Relaxed structures: P21/m HfTe3(001) on P63/mmc PdTe(10-10)

3 cells of HfTe3(001) on 3 of PdTe(10-10), with [1-10] along [1-21-3]; the film is strained by +3.4% and −0.7% in the plane and −0.9% along its normal. The learned potential PET-MAD placed the film on the substrate, for up to three pairs of terminations. DFT then relaxed up to 6 Å on each side of the interface, with the rest of the substrate held and the rest of the film rigid, and the same atoms of each slab alone.

The interface (12 Hf, 24 Pd and 60 Te atoms), relaxed in r2SCAN+rVV10:
96
Lattice="4.1701 5.7084 0 -8.3402 5.7084 0 0 0 46.08" pbc="T T F"
Te 0.007 1.414 6.735
Te -4.163 7.123 6.735
Te 0.007 7.123 6.735
Pd -2.078 2.82 7.934
Pd -6.25 5.717 7.94
Pd -2.08 5.717 7.94
Pd 2.09 5.717 7.94
Pd -6.248 8.528 7.934
Pd -2.078 8.528 7.934
Te -4.165 4.269 8.954
Te 0.005 4.269 8.954
Te -4.165 9.978 8.954
Te -6.254 7.13 10.331
Te -2.084 7.13 10.331
Te 2.086 7.13 10.331
Pd -4.171 2.861 11.463
Pd -0.001 2.861 11.463
Pd -4.17 5.695 11.46
Pd 0 5.695 11.46
Pd -4.171 8.569 11.463
Pd -4.17 11.403 11.46
Te -6.255 4.281 12.658
Te -2.085 4.281 12.658
Te 2.085 4.281 12.658
Te 0 1.427 13.862
Te -4.17 7.136 13.862
Te 0 7.136 13.862
Pd 2.076 2.845 15.077
Pd -2.083 2.854 15.089
Pd -6.261 5.717 15.086
Pd -2.076 5.727 15.086
Pd 2.089 5.726 15.078
Pd -2.092 8.551 15.092
Te -4.172 4.294 16.182
Te 0.005 4.303 16.198
Te -4.179 9.981 16.194
Te -2.081 1.429 17.565
Te -2.087 7.142 17.594
Te -6.279 7.164 17.568
Pd -4.193 2.883 18.566
Pd -0.054 2.877 18.611
Pd -8.308 5.714 18.59
Pd -4.171 5.716 18.57
Pd 0.014 5.732 18.619
Pd -4.195 8.573 18.605
Te -2.089 4.361 19.725
Te -2.101 9.958 19.698
Te 2.069 4.291 19.766
Te -3.549 2.556 22.749
Te -7.603 5.436 22.773
Te -4.933 6.411 22.773
Te -2.05 7.334 22.757
Te -0.65 3.507 22.852
Te 2.042 4.5 22.966
Hf -5.567 4.006 24.403
Hf -0.065 5.934 24.448
Hf 1.387 2.068 24.461
Te -1.418 1.144 25.591
Te -2.816 4.951 25.587
Te -4.183 8.757 25.592
Te 0.668 4.005 26.58
Te -6.273 5.888 26.58
Te -0.726 7.824 26.576
Hf -2.112 3.044 27.735
Hf 3.448 4.947 27.735
Hf -3.503 6.85 27.735
Te -0.067 1.574 29.351
Te -4.135 4.528 29.402
Te -1.457 5.379 29.351
Te 1.425 6.431 29.402
Te -5.525 8.334 29.402
Te -2.847 9.185 29.351
Te 0.658 3.979 32.727
Te -6.292 5.882 32.727
Te -0.732 7.784 32.727
Te -2.002 3.101 32.796
Te 3.559 5.003 32.796
Te -3.392 6.906 32.796
Hf 0.043 1.64 34.405
Hf -1.347 5.446 34.405
Hf -2.737 9.251 34.405
Te -4.135 4.493 35.556
Te 1.425 6.396 35.556
Te -5.525 8.299 35.556
Te -0.648 3.545 36.556
Te -7.598 5.448 36.556
Te -2.038 7.351 36.556
Hf -3.442 2.591 37.717
Hf 2.119 4.494 37.717
Hf -4.832 6.397 37.717
Te -1.414 1.159 39.34
Te -2.804 4.965 39.34
Te -4.194 8.77 39.34
Te 1.487 2.121 39.354
Te -5.463 4.024 39.354
Te 0.097 5.926 39.354

The strained slab of P21/m HfTe3(001) alone (12 Hf and 36 Te atoms), relaxed in r2SCAN+rVV10:
48
Lattice="4.1701 5.7084 0 -8.3402 5.7084 0 0 0 30.24" pbc="T T F"
Te -3.607 2.581 6.814
Te -0.639 3.542 6.821
Te 1.953 4.483 6.814
Te -7.589 5.444 6.821
Te -4.996 6.386 6.815
Te -2.028 7.348 6.82
Hf 1.356 2.111 8.496
Hf -5.595 4.014 8.496
Hf -0.034 5.917 8.496
Te -1.427 1.158 9.63
Te -2.817 4.964 9.63
Te -4.207 8.77 9.63
Te 0.662 4.015 10.631
Te -6.288 5.918 10.631
Te -0.728 7.82 10.631
Hf -2.121 3.059 11.783
Hf 3.439 4.962 11.783
Hf -3.511 6.865 11.783
Te -0.075 1.589 13.399
Te -1.465 5.394 13.399
Te -2.855 9.2 13.399
Te -4.143 4.543 13.451
Te 1.417 6.446 13.451
Te -5.533 8.349 13.451
Te -2.01 3.116 16.845
Te 0.649 3.994 16.776
Te 3.55 5.019 16.845
Te -6.301 5.897 16.776
Te -3.4 6.921 16.845
Te -0.741 7.8 16.776
Hf 0.035 1.655 18.454
Hf -1.355 5.461 18.454
Hf -2.745 9.266 18.454
Te -4.144 4.508 19.605
Te 1.417 6.411 19.605
Te -5.534 8.314 19.605
Te -0.656 3.56 20.604
Te -7.606 5.463 20.604
Te -2.046 7.366 20.604
Hf -3.45 2.606 21.766
Hf 2.11 4.509 21.766
Hf -4.84 6.412 21.766
Te -1.422 1.174 23.389
Te 1.478 2.136 23.403
Te -5.472 4.039 23.403
Te -2.812 4.98 23.389
Te 0.088 5.942 23.403
Te -4.202 8.786 23.389
